Relaxed surfaces of BiTh2TaO8 (I-42m)

Miller indices refer to the conventional cell with roughly a = 5.5 Å, c = 11.2 Å. A slab's termination, or an adsorbate's site, needn't be the most stable one. Unless it was free, the lattice is the bulk crystal's, which may come from another functional.

A (112) slab (4 Bi, 32 O, 4 Ta and 8 Th atoms), relaxed in r2SCAN with the first 20 atoms held:
48
Lattice="6.8211 0 0 0 7.8421 0 0 0 27.5189" pbc="T T F"
O 4.621 0 11.582
Bi 2.313 0 11.974
Th 5.724 1.961 11.974
Ta 2.313 3.921 11.974
Th 5.724 5.882 11.974
O 3.202 2.373 12.598
O 0.535 3.921 12.617
O 3.202 5.469 12.598
O 0.061 0 13.292
O 5.52 2.273 14.227
O 5.52 5.569 14.227
O 2.726 0 14.279
O 2.367 3.921 14.79
Ta 0.059 0 15.183
Th 3.47 1.961 15.183
Bi 0.059 3.921 15.183
Th 3.47 5.882 15.183
O 5.102 0 15.825
O 0.948 1.548 15.807
O 0.948 6.294 15.807
O 4.287 7.24 7.205
O 0.512 0.031 7.92
O 0.119 3.884 8.233
O 3.43 1.862 8.289
Ta 4.45 0.052 8.809
Th 1.238 1.9 8.809
Bi 4.755 3.621 8.804
Th 0.95 5.987 8.849
O 5.644 1.678 9.424
O 5.562 6.353 9.509
O 2.727 7.474 9.554
O 2.3 3.958 10.086
O 5.002 3.892 10.944
O 1 1.65 11.046
O 0.935 6.15 11.08
O 4.61 3.919 16.486
O 3.251 1.568 17.443
O 0.639 3.921 17.427
O 3.252 6.272 17.445
O 0.048 0 17.837
Th 1.101 1.879 18.342
Th 1.101 5.963 18.341
Ta 4.622 3.92 18.402
Bi 4.209 -0.001 18.572
O 5.605 2.444 19.006
O 5.605 5.397 19.006
O 2.882 3.919 19.094
O 2.168 0 19.438

A (103) slab (8 Bi, 64 O, 8 Ta and 16 Th atoms), relaxed in r2SCAN with the first 34 atoms held:
96
Lattice="5.5452 0 0 0 20.0338 0 0 0 28.0462" pbc="T T F"
O 1.165 6.261 11.993
O 3.938 16.278 11.993
O 3.867 7.009 12.187
O 1.095 17.025 12.187
Ta 2.773 8.522 12.478
Ta 0 18.539 12.478
O 1.095 0.019 12.77
O 3.867 10.036 12.77
O 3.938 0.767 12.963
O 1.165 10.783 12.963
Th 0 2.363 13.251
O 4.38 4.326 13.292
Th 2.773 12.38 13.251
O 1.607 14.343 13.292
Bi 0 6.22 14.023
O 1.678 8.218 13.99
Bi 2.773 16.237 14.023
O 4.451 18.235 13.99
O 1.678 4.222 14.057
O 4.451 14.239 14.057
Th 2.773 0.061 14.796
O 4.38 8.114 14.754
Th 0 10.077 14.796
O 1.607 18.131 14.754
O 1.165 1.657 15.083
O 3.938 11.674 15.083
O 3.867 2.404 15.276
O 1.095 12.421 15.276
Ta 2.773 3.918 15.568
Ta 0 13.935 15.568
O 3.867 5.432 15.86
O 1.095 15.449 15.86
O 1.165 6.179 16.053
O 3.938 16.196 16.053
O 4.662 3.713 7.916
Bi 3.043 5.653 7.955
O 4.27 7.393 8.023
O 4.366 17.793 8.349
O 1.692 7.295 8.617
Th 2.837 9.285 8.674
Th 0.027 19.563 8.707
O 0.942 10.22 8.81
O 3.341 11.932 8.86
O 1.194 1.653 9.05
O 4.205 1.145 9.066
Ta 5.47 3.054 9.392
O 1.034 4.608 9.734
O 4.352 14.816 9.658
O 1.763 18.763 9.768
O 3.795 5.456 9.884
Ta 3.045 13.396 9.923
O 1.789 15.006 9.863
Th 3.124 16.962 9.968
Th 0.013 6.959 10.086
O 4.278 8.955 10.325
Bi 2.824 1.001 10.806
Bi 0.168 10.691 10.78
O 4.62 18.854 10.857
O 4.323 2.871 10.98
O 1.622 8.878 10.979
O 1.594 12.73 11.064
O 4.173 12.954 11.45
Th 0.172 14.778 11.607
O 1.575 2.678 11.654
Th 2.724 4.658 11.741
Th 5.497 17.8 16.305
Th 2.945 7.68 16.44
O 4.347 19.78 16.392
O 1.401 9.503 16.596
O 4.366 9.728 16.982
O 4.394 13.58 17.067
O 1.55 19.586 17.066
Bi 0.052 1.423 17.24
O 1.847 3.603 17.189
Bi 2.941 11.766 17.266
O 1.505 13.502 17.721
Th 2.785 15.499 17.96
Th 0.351 5.495 18.078
Ta 0.272 9.061 18.123
O 4.561 7.451 18.184
O 1.023 17.001 18.162
O 4.535 3.694 18.279
O 3.806 17.849 18.312
O 1.58 7.641 18.388
Ta 2.698 19.403 18.655
O 3.966 0.77 18.997
O 1.432 1.278 18.981
O 0.568 10.525 19.186
O 3.715 12.237 19.236
Th 2.8 2.895 19.339
Th 0.064 13.172 19.373
O 4.464 15.162 19.429
O 1.594 4.664 19.697
O 1.498 15.064 20.023
Bi 0.27 16.804 20.091
O 1.889 18.744 20.131

A (001) slab (2 Bi, 16 O, 2 Ta and 4 Th atoms), relaxed in r2SCAN with the first 8 atoms held:
24
Lattice="5.5452 0 0 0 5.5452 0 0 0 26.2058" pbc="T T F"
Th 2.773 0 11.686
Th 0 2.773 11.686
O 4.38 1.165 12.814
O 1.165 4.38 12.814
O 1.678 1.678 13.392
O 3.867 3.867 13.392
Bi 0 0 14.477
Ta 2.773 2.773 14.477
O 1.051 1.051 7.952
O 4.495 4.495 7.952
Ta 0 0 8.96
Bi 2.773 2.773 8.987
O 4.336 1.209 9.955
O 1.209 4.336 9.955
O 1.66 1.66 10.588
O 3.885 3.885 10.588
O 3.876 1.67 15.525
O 1.67 3.876 15.525
O 1.176 1.176 16.209
O 4.37 4.37 16.209
Th 2.773 0 17.283
Th 0 2.773 17.283
O 4.106 1.439 18.294
O 1.439 4.106 18.294

A (114) slab (5 Bi, 40 O, 5 Ta and 10 Th atoms), relaxed in r2SCAN with the first 22 atoms held:
60
Lattice="7.8421 0 0 3.921 9.6255 0 0 0 25.8515" pbc="T T F"
O 2.373 0.672 10.968
O 5.469 0.672 10.968
O 6.194 5.509 11.003
O 9.49 5.509 11.003
Th 1.961 3.258 11.22
Th 5.882 3.258 11.22
O 3.921 4.582 12.37
Ta 3.921 6.473 12.357
Bi 7.842 6.473 12.357
O 3.921 9.289 12.394
O 7.842 3.91 12.849
O 7.842 8.78 12.756
O 5.469 7.103 13.242
O 10.215 7.103 13.242
O 2.273 2.314 13.276
O 5.569 2.314 13.276
Th 1.961 0.063 13.494
Th 5.882 0.063 13.494
O 7.842 1.388 14.644
Bi 3.921 3.279 14.631
Ta 7.842 3.279 14.631
O 7.842 6.094 14.668
O 7.842 2.572 6.861
O 7.842 5.558 7.933
Bi 3.921 3.221 8.003
O 3.921 5.588 8.117
Ta 7.842 3.608 8.258
O 3.921 0.916 8.482
O 1.892 3.847 8.749
O 5.95 3.847 8.749
O 5.481 8.568 8.753
O 10.204 8.568 8.753
Th 5.86 6.471 8.954
Th 9.824 6.471 8.954
Bi 3.921 9.467 9.871
O 7.842 7.71 9.969
Ta 3.921 0.025 10.059
O 7.842 2.663 10.086
O 3.921 3.042 10.132
O 3.921 7.102 10.568
O 3.921 0.788 15.059
O 3.921 5.532 15.096
O 5.57 8.828 15.601
O 10.114 8.828 15.601
O 6.359 3.692 15.699
O 9.325 3.692 15.699
Th 5.863 6.496 15.978
Th 9.821 6.496 15.978
Ta 3.921 0.105 16.833
O 7.842 7.859 16.919
Bi 3.921 9.401 16.904
O 3.921 3.153 16.982
O 3.921 7.331 17.153
O 2.471 0.849 17.751
O 5.371 0.849 17.751
O 6.066 5.327 17.86
O 9.618 5.327 17.86
Th 1.958 3.226 17.973
Th 5.884 3.226 17.973
O 7.842 2.467 18.433

A (110) slab (6 Bi, 48 O, 6 Ta and 12 Th atoms), relaxed in r2SCAN:
72
Lattice="7.8421 0 0 0 11.163 0 0 0 27.3831" pbc="T T F"
Bi 0 5.563 7.585
O 2.464 4.137 7.833
O 5.378 4.137 7.833
O 1.622 6.819 8.06
O 6.22 6.819 8.06
Ta 3.921 5.129 8.388
O 0 4.129 9.229
O 3.921 9.313 9.34
O 0 1.456 9.563
O 3.921 6.636 9.586
Th 2.004 8.272 9.747
Th 5.838 8.272 9.747
Th 1.847 2.814 9.775
Th 5.995 2.814 9.775
O 0 9.509 9.912
O 3.921 4.067 9.965
O 3.921 1.284 10.078
O 0 6.752 10.448
Bi 0 0.061 11.419
Ta 3.921 0.12 11.589
O 1.545 4.493 11.603
O 6.297 4.493 11.603
O 2.399 10.163 11.625
O 5.443 10.163 11.625
O 1.73 1.713 11.711
O 6.113 1.713 11.711
O 2.336 7.318 11.82
O 5.506 7.318 11.82
Ta 0 5.599 11.888
Bi 3.921 5.771 11.917
O 3.921 1.06 13.253
O 0 6.852 13.326
O 3.921 3.881 13.355
O 0 9.728 13.579
Th 1.928 2.89 13.656
Th 5.914 2.89 13.656
Th 1.928 8.472 13.727
Th 5.914 8.472 13.727
O 0 4.146 13.804
O 3.921 9.463 14.028
O 0 1.27 14.057
O 3.921 6.641 14.13
Ta 0 0.017 15.495
Bi 3.921 0.19 15.466
O 2.336 1.737 15.563
O 5.506 1.737 15.563
O 1.73 7.295 15.673
O 6.113 7.295 15.673
O 2.399 4.582 15.758
O 5.443 4.582 15.758
Ta 3.921 5.702 15.794
O 1.545 10.074 15.78
O 6.297 10.074 15.78
Bi 0 5.643 15.964
O 0 1.171 16.935
O 3.921 6.866 17.305
O 3.921 9.648 17.418
O 0 3.927 17.471
Th 2.004 2.69 17.636
Th 5.838 2.69 17.636
Th 1.847 8.395 17.608
Th 5.995 8.395 17.608
O 3.921 1.054 17.797
O 0 7.037 17.82
O 3.921 3.732 18.043
O 0 9.711 18.154
Ta 3.921 10.711 18.995
O 1.622 1.238 19.323
O 6.22 1.238 19.323
O 2.464 9.718 19.55
O 5.378 9.718 19.55
Bi 0 11.144 19.799

A (102) slab (12 Bi, 96 O, 12 Ta and 24 Th atoms), relaxed in r2SCAN with the first 48 atoms held:
144
Lattice="11.0903 0 0 0 15.7356 0 0 0 26.3049" pbc="T T F"
O 4.451 3.958 11.744
O 9.996 3.958 11.744
O 1.607 0.004 11.824
O 7.152 0.004 11.824
O 1.165 7.561 12.137
O 6.711 7.561 12.137
Bi 2.773 2.005 12.169
Bi 8.318 2.005 12.169
Th 2.773 5.939 12.169
Th 8.318 5.939 12.169
O 3.867 8.332 12.18
O 9.412 8.332 12.18
Ta 2.773 9.873 12.169
Ta 8.318 9.873 12.169
O 3.867 11.415 12.158
O 9.412 11.415 12.158
O 1.165 12.186 12.201
O 6.711 12.186 12.201
Th 2.773 13.807 12.169
Th 8.318 13.807 12.169
O 1.607 4.007 12.514
O 7.152 4.007 12.514
O 4.451 0.053 12.594
O 9.996 0.053 12.594
O 1.678 9.872 13.711
O 7.223 9.872 13.711
O 4.38 5.918 13.791
O 9.925 5.918 13.791
Ta 0 0.051 14.136
Ta 5.545 0.051 14.136
O 1.095 1.593 14.125
O 6.64 1.593 14.125
Th 0 3.985 14.136
Th 5.545 3.985 14.136
Bi 0 7.919 14.136
Bi 5.545 7.919 14.136
Th 0 11.853 14.136
Th 5.545 11.853 14.136
O 3.938 13.475 14.104
O 9.483 13.475 14.104
O 1.095 14.245 14.147
O 6.64 14.245 14.147
O 3.938 2.364 14.168
O 9.483 2.364 14.168
O 4.38 9.92 14.481
O 9.925 9.92 14.481
O 1.678 5.966 14.561
O 7.223 5.966 14.561
O 1.997 3.822 7.715
O 7.542 3.822 7.715
O 3.287 12.596 7.868
O 8.832 12.596 7.868
O 4.199 8.048 8.105
O 9.744 8.048 8.105
O 4.327 15.564 8.169
O 9.873 15.564 8.169
Th 2.977 2.152 8.307
Th 8.522 2.152 8.307
Bi 2.866 6.115 8.291
Bi 8.412 6.115 8.291
Th 2.821 9.874 8.284
Th 8.366 9.874 8.284
O 0.894 10.787 8.268
O 6.439 10.787 8.268
O 1.769 0.048 8.36
O 7.314 0.048 8.36
O 1.617 7.887 8.611
O 7.163 7.887 8.611
O 4.598 3.918 8.702
O 10.143 3.918 8.702
Ta 3.028 14.21 8.678
Ta 8.573 14.21 8.678
O 1.582 13.732 9.941
O 7.127 13.732 9.941
O 4.209 9.927 10.035
O 9.754 9.927 10.035
Th 0.172 0.066 10.061
Th 5.717 0.066 10.061
O 1.259 2.382 10.088
O 6.804 2.382 10.088
O 1.12 5.477 10.122
O 6.665 5.477 10.122
Th 5.477 7.952 10.097
Th 11.022 7.952 10.097
Bi 0.16 11.688 10.093
Bi 5.705 11.688 10.093
O 4.109 1.735 10.221
O 9.654 1.735 10.221
Ta 0.064 3.903 10.223
Ta 5.61 3.903 10.223
O 3.867 6.243 10.179
O 9.413 6.243 10.179
O 4.155 14.02 10.266
O 9.7 14.02 10.266
O 1.583 9.922 10.656
O 7.128 9.922 10.656
O 4.355 0.002 15.649
O 9.9 0.002 15.649
O 1.382 11.64 16.038
O 6.927 11.64 16.038
O 1.095 3.681 16.126
O 6.64 3.681 16.126
Ta 2.837 6.022 16.082
Ta 8.382 6.022 16.082
O 1.336 8.19 16.084
O 6.882 8.19 16.084
Th 2.705 1.973 16.208
Th 8.25 1.973 16.208
O 3.893 4.447 16.183
O 9.438 4.447 16.183
O 4.032 7.543 16.217
O 9.577 7.543 16.217
Th 2.945 9.859 16.244
Th 8.49 9.859 16.244
Bi 2.932 13.972 16.212
Bi 8.478 13.972 16.212
O 1.436 15.733 16.27
O 6.981 15.733 16.27
O 4.354 11.928 16.363
O 9.9 11.928 16.363
O 1.825 6.007 17.603
O 7.37 6.007 17.603
Ta 0.255 11.45 17.627
Ta 5.8 11.45 17.627
O 4.39 2.037 17.694
O 9.935 2.037 17.694
O 4.541 9.877 17.945
O 10.086 9.877 17.945
Th 0.048 0.051 18.021
Th 5.593 0.051 18.021
Bi 0.094 3.81 18.014
Bi 5.639 3.81 18.014
Th 0.204 7.773 17.998
Th 5.749 7.773 17.998
O 3.666 14.873 18.037
O 9.212 14.873 18.037
O 1.555 10.096 18.136
O 7.1 10.096 18.136
O 1.426 1.877 18.2
O 6.972 1.877 18.2
O 0.514 13.065 18.437
O 6.059 13.065 18.437
O 4.77 6.102 18.59
O 10.315 6.102 18.59
